Relaxed structures: Mg3Y3PtSi2

Films of Mg3Y3PtSi2 with (10-10) faces were cut to different thicknesses. Each has the bulk's composition, and bare surfaces. Indices refer to the conventional cell of the ordered crystal (P-62m). The in-plane lattice was held at the bulk's, and all atoms relaxed.

Mg3Y3PtSi2 (P-62m), relaxed in r2SCAN+SOC:
{"group": "P-62m", "cell": {"a": 7.228, "c": 4.245}, "sites": [["Mg", "3g", 0, 0.2403, 0.5], ["Pt", "1a", 0, 0, 0], ["Si", "2d", "1/3", "2/3", 0.5], ["Y", "3f", 0, 0.5852, 0]]}

The (10-10) surface of Mg3Y3PtSi2 (P-62m), 6.2 Å film, relaxed in r2SCAN:
9
Lattice="7.2316 0 0 0 4.2453 0 0 0 18.1532" pbc="T T F"
Y 5.334 0 6.586
Si 7.12 2.123 7.045
Mg 2.641 2.123 7.528
Y 0.597 0 9.077
Pt 3.661 0 9.077
Mg 5.327 2.123 9.077
Mg 2.641 2.123 10.626
Si 7.12 2.123 11.108
Y 5.334 0 11.567

The (10-10) surface of Mg3Y3PtSi2 (P-62m), 6.2 Å film, relaxed in PBEsol:
9
Lattice="7.1585 0 0 0 4.2196 0 0 0 18.1532" pbc="T T F"
Y 5.267 0 6.606
Si 7.045 2.11 7.056
Mg 2.616 2.11 7.526
Y 0.603 0 9.077
Pt 3.629 0 9.077
Mg 5.284 2.11 9.077
Mg 2.616 2.11 10.627
Si 7.045 2.11 11.097
Y 5.267 0 11.548

The (10-10) surface of Mg3Y3PtSi2 (P-62m), 6.2 Å film, relaxed in r2SCAN+SOC:
9
Lattice="7.2278 0 0 0 4.2454 0 0 0 18.1532" pbc="T T F"
Y 5.329 0 6.59
Si 7.116 2.123 7.043
Mg 2.64 2.123 7.531
Y 0.599 0 9.077
Pt 3.66 0 9.077
Mg 5.324 2.123 9.077
Mg 2.64 2.123 10.622
Si 7.116 2.123 11.11
Y 5.329 0 11.563

The (10-10) surface of Mg3Y3PtSi2 (P-62m), 12.4 Å film, relaxed in r2SCAN:
18
Lattice="7.2316 0 0 0 4.2453 0 0 0 24.3632" pbc="T T F"
Y 5.352 0 6.591
Si 7.142 2.123 7.058
Mg 2.629 2.123 7.485
Y 0.617 0 9.035
Pt 3.634 0 8.965
Mg 5.344 2.123 9.06
Mg 2.741 2.123 10.536
Si 7.217 2.123 11.177
Y 5.1 0 11.637
Y 1.484 0 12.726
Si 3.601 2.123 13.186
Mg 6.357 2.123 13.828
Y 4.232 0 15.328
Mg 1.728 2.123 15.303
Pt 0.018 0 15.398
Mg 6.244 2.123 16.878
Si 3.526 2.123 17.305
Y 1.736 0 17.772

The (10-10) surface of Mg3Y3PtSi2 (P-62m), 12.4 Å film, relaxed in PBEsol:
18
Lattice="7.1585 0 0 0 4.2196 0 0 0 24.3632" pbc="T T F"
Y 5.281 0 6.645
Si 7.064 2.11 7.098
Mg 2.605 2.11 7.512
Pt 3.598 0 9
Y 0.616 0 9.066
Mg 5.299 2.11 9.104
Mg 2.71 2.11 10.556
Si 7.147 2.11 11.183
Y 5.052 0 11.647
Y 1.472 0 12.716
Si 3.568 2.11 13.18
Mg 6.289 2.11 13.807
Y 4.196 0 15.297
Mg 1.72 2.11 15.259
Pt 0.019 0 15.363
Mg 6.184 2.11 16.851
Si 3.484 2.11 17.265
Y 1.702 0 17.718

The (10-10) surface of Mg3Y3PtSi2 (P-62m), 12.4 Å film, relaxed in r2SCAN+SOC:
18
Lattice="7.2278 0 0 0 4.2454 0 0 0 24.3632" pbc="T T F"
Y 5.346 0 6.597
Si 7.138 2.123 7.06
Mg 2.63 2.123 7.492
Y 0.62 0 9.037
Pt 3.632 0 8.97
Mg 5.339 2.123 9.062
Mg 2.74 2.123 10.536
Si 7.214 2.123 11.177
Y 5.093 0 11.634
Y 1.479 0 12.729
Si 3.6 2.123 13.186
Mg 6.354 2.123 13.827
Y 4.234 0 15.327
Mg 1.725 2.123 15.301
Pt 0.018 0 15.393
Mg 6.244 2.123 16.871
Si 3.524 2.123 17.303
Y 1.732 0 17.766

The (10-10) surface of Mg3Y3PtSi2 (P-62m), 18.6 Å film, relaxed in r2SCAN:
27
Lattice="7.2316 0 0 0 4.2453 0 0 0 30.5733" pbc="T T F"
Y 5.359 0 6.556
Si 7.148 2.123 7.026
Mg 2.639 2.123 7.456
Pt 3.641 0 8.938
Y 0.622 0 9.005
Mg 5.351 2.123 9.031
Mg 2.749 2.123 10.509
Si 7.223 2.123 11.131
Y 5.113 0 11.618
Y 1.482 0 12.695
Si 3.602 2.123 13.185
Mg 6.346 2.123 13.778
Y 4.219 0 15.287
Pt 7.214 0 15.287
Mg 1.723 2.123 15.287
Mg 6.346 2.123 16.795
Si 3.602 2.123 17.388
Y 1.482 0 17.878
Y 5.113 0 18.956
Si 7.223 2.123 19.442
Mg 2.749 2.123 20.065
Mg 5.351 2.123 21.542
Y 0.622 0 21.569
Pt 3.641 0 21.636
Mg 2.639 2.123 23.117
Si 7.148 2.123 23.548
Y 5.359 0 24.018

The (10-10) surface of Mg3Y3PtSi2 (P-62m), 18.6 Å film, relaxed in PBEsol:
27
Lattice="7.1585 0 0 0 4.2196 0 0 0 30.5733" pbc="T T F"
Y 5.287 0 6.645
Si 7.069 2.11 7.101
Mg 2.614 2.11 7.519
Pt 3.603 0 9.006
Y 0.621 0 9.07
Mg 5.304 2.11 9.109
Mg 2.717 2.11 10.565
Si 7.153 2.11 11.172
Y 5.063 0 11.66
Y 1.47 0 12.724
Si 3.568 2.11 13.208
Mg 6.28 2.11 13.789
Y 4.178 0 15.287
Pt 7.142 0 15.287
Mg 1.716 2.11 15.287
Mg 6.28 2.11 16.785
Si 3.568 2.11 17.365
Y 1.47 0 17.849
Y 5.063 0 18.913
Si 7.153 2.11 19.401
Mg 2.717 2.11 20.008
Y 0.621 0 21.503
Mg 5.304 2.11 21.465
Pt 3.603 0 21.567
Mg 2.614 2.11 23.054
Si 7.069 2.11 23.473
Y 5.287 0 23.928

The (10-10) surface of Mg3Y3PtSi2 (P-62m), 18.6 Å film, relaxed in r2SCAN+SOC:
27
Lattice="7.2278 0 0 0 4.2454 0 0 0 30.5733" pbc="T T F"
Y 5.353 0 6.564
Si 7.144 2.123 7.029
Mg 2.64 2.123 7.465
Pt 3.64 0 8.946
Y 0.625 0 9.007
Mg 5.347 2.123 9.035
Mg 2.747 2.123 10.511
Si 7.22 2.123 11.134
Y 5.108 0 11.616
Y 1.479 0 12.699
Si 3.6 2.123 13.188
Mg 6.344 2.123 13.78
Y 4.22 0 15.287
Pt 7.211 0 15.287
Mg 1.72 2.123 15.287
Mg 6.344 2.123 16.793
Si 3.6 2.123 17.386
Y 1.479 0 17.874
Y 5.108 0 18.957
Si 7.22 2.123 19.439
Mg 2.747 2.123 20.063
Mg 5.347 2.123 21.539
Y 0.625 0 21.567
Pt 3.64 0 21.627
Mg 2.64 2.123 23.108
Si 7.144 2.123 23.545
Y 5.353 0 24.009
